Relaxed structures from a DFT study of atomic F adsorbed on Si-terminated NiSi2(111)

They can include metastable forms and reference structures, such as a clean host or a free molecule. Learned potentials proposed many of the starting structures, and made any amorphous part.

A slab (FNi36Si72), relaxed in rev-vdW-DF2 with the first 54 atoms held:
109
Lattice="11.5344 0 0 -5.7672 9.9891 0 0 0 25" pbc="T T F"
Si 0 2.22 6
Si 3.845 2.22 6
Si 7.69 2.22 6
Si -1.922 5.55 6
Si 1.922 5.55 6
Si 5.767 5.55 6
Si -3.845 8.879 6
Si 0 8.879 6
Si 3.845 8.879 6
Ni 1.922 1.11 6.785
Ni 5.767 1.11 6.785
Ni 9.612 1.11 6.785
Ni 0 4.44 6.785
Ni 3.845 4.44 6.785
Ni 7.69 4.44 6.785
Ni -1.922 7.769 6.785
Ni 1.922 7.769 6.785
Ni 5.767 7.769 6.785
Si 0 0 7.57
Si 3.845 0 7.57
Si 7.69 0 7.57
Si -1.922 3.33 7.57
Si 1.922 3.33 7.57
Si 5.767 3.33 7.57
Si -3.845 6.659 7.57
Si 0 6.659 7.57
Si 3.845 6.659 7.57
Si 1.922 1.11 9.139
Si 5.767 1.11 9.139
Si 9.612 1.11 9.139
Si 0 4.44 9.139
Si 3.845 4.44 9.139
Si 7.69 4.44 9.139
Si -1.922 7.769 9.139
Si 1.922 7.769 9.139
Si 5.767 7.769 9.139
Ni 0 0 9.924
Ni 3.845 0 9.924
Ni 7.69 0 9.924
Ni -1.922 3.33 9.924
Ni 1.922 3.33 9.924
Ni 5.767 3.33 9.924
Ni -3.845 6.659 9.924
Ni 0 6.659 9.924
Ni 3.845 6.659 9.924
Si 0 2.22 10.709
Si 3.845 2.22 10.709
Si 7.69 2.22 10.709
Si -1.922 5.55 10.709
Si 1.922 5.55 10.709
Si 5.767 5.55 10.709
Si -3.845 8.879 10.709
Si 0 8.879 10.709
Si 3.845 8.879 10.709
Si -1.89 3.311 12.267
Si 1.955 3.312 12.273
Si 5.799 3.311 12.273
Si -3.813 6.641 12.273
Si 0.033 6.641 12.272
Si 3.877 6.64 12.276
Si -5.736 9.969 12.273
Si -1.89 9.97 12.278
Si 1.955 9.969 12.272
Ni 0.032 2.201 13.059
Ni 3.879 2.202 13.062
Ni 7.728 2.201 13.061
Ni -1.888 5.526 13.061
Ni 1.955 5.528 13.063
Ni 5.804 5.528 13.063
Ni -3.813 8.858 13.062
Ni 0.037 8.858 13.061
Ni 3.879 8.861 13.063
Si 1.961 1.088 13.842
Si 5.803 1.087 13.843
Si -1.885 7.75 13.843
Si 9.649 1.09 13.855
Si 0.036 4.417 13.855
Si 3.882 4.419 13.854
Si 7.728 4.418 13.856
Si 1.96 7.747 13.852
Si 5.803 7.747 13.854
Si 0.056 2.187 15.438
Si 7.741 2.186 15.438
Si -1.867 5.522 15.438
Si 1.972 5.513 15.446
Si 5.829 5.514 15.446
Si 3.901 8.854 15.446
Si 3.9 2.196 15.459
Si -3.796 8.844 15.459
Si 0.064 8.842 15.457
Ni 1.976 1.079 16.13
Ni 5.822 1.076 16.131
Ni -1.866 7.739 16.131
Ni 9.667 1.081 16.166
Ni 0.053 4.407 16.166
Ni 3.901 4.414 16.161
Ni 7.747 4.406 16.166
Ni 1.986 7.733 16.159
Ni 5.817 7.733 16.161
Si -1.867 3.298 16.862
Si 1.979 3.285 16.894
Si 5.819 3.283 16.894
Si -3.779 6.638 16.894
Si 0.045 6.637 16.893
Si 3.9 6.628 16.866
Si -5.7 9.962 16.894
Si -1.867 9.957 16.934
Si 1.964 9.962 16.893
F -1.88 9.964 18.557
